Relaxed structures: P63/mmc Sr(0001) on I4/mmm Ba4As2O(001)

5 cells of Sr(0001) on 3 of Ba4As2O(001), with [1-100] along [1-10]; the film is strained by +1.9% and −1.9% in the plane and +0.0% along its normal. The learned potential PET-MAD placed the film on the substrate, for up to three pairs of terminations. DFT then relaxed up to 6 Å on each side of the interface, with the rest of the substrate held and the rest of the film rigid, and the same atoms of each slab alone.

The strained slab of P63/mmc Sr(0001) alone (Sr20), relaxed in r2SCAN+rVV10:
20
Lattice="5.1361 5.1361 0 -10.2722 5.1361 0 0 0 24" pbc="T T F"
Sr -2.592 2.549 6.807
Sr 1.533 3.571 6.808
Sr -5.663 5.624 6.799
Sr -1.566 6.652 6.793
Sr -4.636 9.736 6.798
Sr -0.27 1.787 10.235
Sr -7.455 3.842 10.241
Sr 0.759 5.899 10.235
Sr -6.433 7.951 10.237
Sr -3.342 4.875 10.25
Sr -2.524 2.612 13.765
Sr 1.585 3.639 13.765
Sr -5.606 5.694 13.765
Sr -1.497 6.721 13.765
Sr -4.579 9.803 13.765
Sr -0.175 1.887 17.207
Sr -7.366 3.942 17.207
Sr -3.257 4.969 17.207
Sr 0.852 5.996 17.207
Sr -6.338 8.051 17.207
